Relaxed surfaces of ZrIrSi (Pnma)

Miller indices refer to the conventional cell with roughly a = 6.6 Å, b = 4.0 Å, c = 7.4 Å. A slab's termination, or an adsorbate's site, needn't be the most stable one. Unless it was free, the lattice is the bulk crystal's, which may come from another functional.

A (010) slab (12 Ir, 12 Si and 12 Zr atoms), relaxed in r2SCAN:
36
Lattice="6.5653 0 0 0 7.3946 0 0 0 24.9095" pbc="T T F"
Si 4.517 1.213 7.285
Si 1.235 2.484 7.285
Ir 2.333 0.451 7.571
Ir 5.616 3.246 7.571
Zr 3.138 4.952 7.681
Zr 6.421 6.14 7.681
Ir 1.12 4.225 9.345
Ir 4.403 6.867 9.345
Si 5.151 4.47 9.506
Si 1.868 6.622 9.506
Zr 0.046 1.394 9.56
Zr 3.328 2.303 9.56
Zr 3.183 5.051 11.446
Zr 6.466 6.041 11.446
Ir 2.301 0.501 11.496
Si 4.739 0.838 11.455
Si 1.456 2.859 11.455
Ir 5.584 3.197 11.496
Ir 0.981 4.198 13.414
Ir 4.264 6.894 13.414
Zr 0.099 1.353 13.463
Zr 3.382 2.344 13.463
Si 5.109 4.536 13.455
Si 1.827 6.556 13.455
Zr 3.237 5.091 15.349
Zr 6.52 6 15.349
Si 4.697 0.773 15.403
Si 1.415 2.924 15.403
Ir 2.162 0.528 15.565
Ir 5.445 3.17 15.565
Zr 0.144 1.255 17.229
Zr 3.427 2.443 17.229
Ir 0.949 4.149 17.338
Ir 4.232 6.943 17.338
Si 5.331 4.91 17.625
Si 2.048 6.182 17.625

A (010) slab with H added as an adsorbate (1 H, 12 Ir, 12 Si and 12 Zr atoms), relaxed in r2SCAN with the first 18 atoms held:
37
Lattice="6.5653 0 0 0 7.3946 0 0 0 24.9095" pbc="T T F"
Si 4.517 1.213 6.035
Si 1.235 2.484 6.035
Ir 2.333 0.451 6.321
Ir 5.616 3.246 6.321
Zr 3.138 4.952 6.431
Zr 6.421 6.14 6.431
Ir 1.12 4.225 8.095
Ir 4.403 6.867 8.095
Zr 0.046 1.394 8.31
Zr 3.328 2.303 8.31
Si 5.151 4.47 8.256
Si 1.868 6.622 8.256
Ir 2.301 0.501 10.246
Si 4.739 0.838 10.205
Si 1.456 2.859 10.205
Ir 5.584 3.197 10.246
Zr 3.183 5.051 10.196
Zr 6.466 6.041 10.196
Zr 0.116 1.343 12.206
Zr 3.402 2.367 12.225
Ir 0.96 4.203 12.177
Si 5.102 4.555 12.199
Si 1.821 6.543 12.206
Ir 4.27 6.896 12.151
Si 4.681 0.76 14.12
Si 1.463 2.936 14.138
Zr 3.236 5.113 14.097
Zr 6.511 5.984 14.191
Ir 2.141 0.515 14.295
Ir 5.537 3.148 14.269
Zr 0.134 1.294 15.909
Zr 3.431 2.421 15.972
Ir 4.323 6.938 16.138
Ir 0.995 4.072 16.156
Si 5.217 4.654 16.309
Si 2.887 5.194 16.914
H 4.583 0.936 17.15

A (010) slab with H added as an adsorbate (1 H, 12 Ir, 12 Si and 12 Zr atoms), relaxed in r2SCAN with the first 18 atoms held:
37
Lattice="6.5653 0 0 0 7.3946 0 0 0 24.9095" pbc="T T F"
Si 4.517 1.213 6.035
Si 1.235 2.484 6.035
Ir 2.333 0.451 6.321
Ir 5.616 3.246 6.321
Zr 3.138 4.952 6.431
Zr 6.421 6.14 6.431
Ir 1.12 4.225 8.095
Ir 4.403 6.867 8.095
Zr 0.046 1.394 8.31
Zr 3.328 2.303 8.31
Si 5.151 4.47 8.256
Si 1.868 6.622 8.256
Ir 2.301 0.501 10.246
Si 4.739 0.838 10.205
Si 1.456 2.859 10.205
Ir 5.584 3.197 10.246
Zr 3.183 5.051 10.196
Zr 6.466 6.041 10.196
Zr 0.104 1.351 12.218
Zr 3.388 2.342 12.211
Ir 0.984 4.194 12.155
Si 5.115 4.53 12.209
Si 1.826 6.557 12.205
Ir 4.261 6.886 12.154
Si 4.713 0.779 14.135
Si 1.404 2.925 14.136
Zr 3.233 5.066 14.092
Zr 6.52 6.021 14.077
Ir 2.17 0.532 14.343
Ir 5.449 3.196 14.354
Zr 3.406 2.404 15.949
Zr 0.119 1.252 15.995
Ir 0.954 4.097 16.135
Ir 4.242 6.938 16.065
Si 5.365 4.94 16.338
Si 2.029 6.181 16.304
H 1.497 2.848 17.209
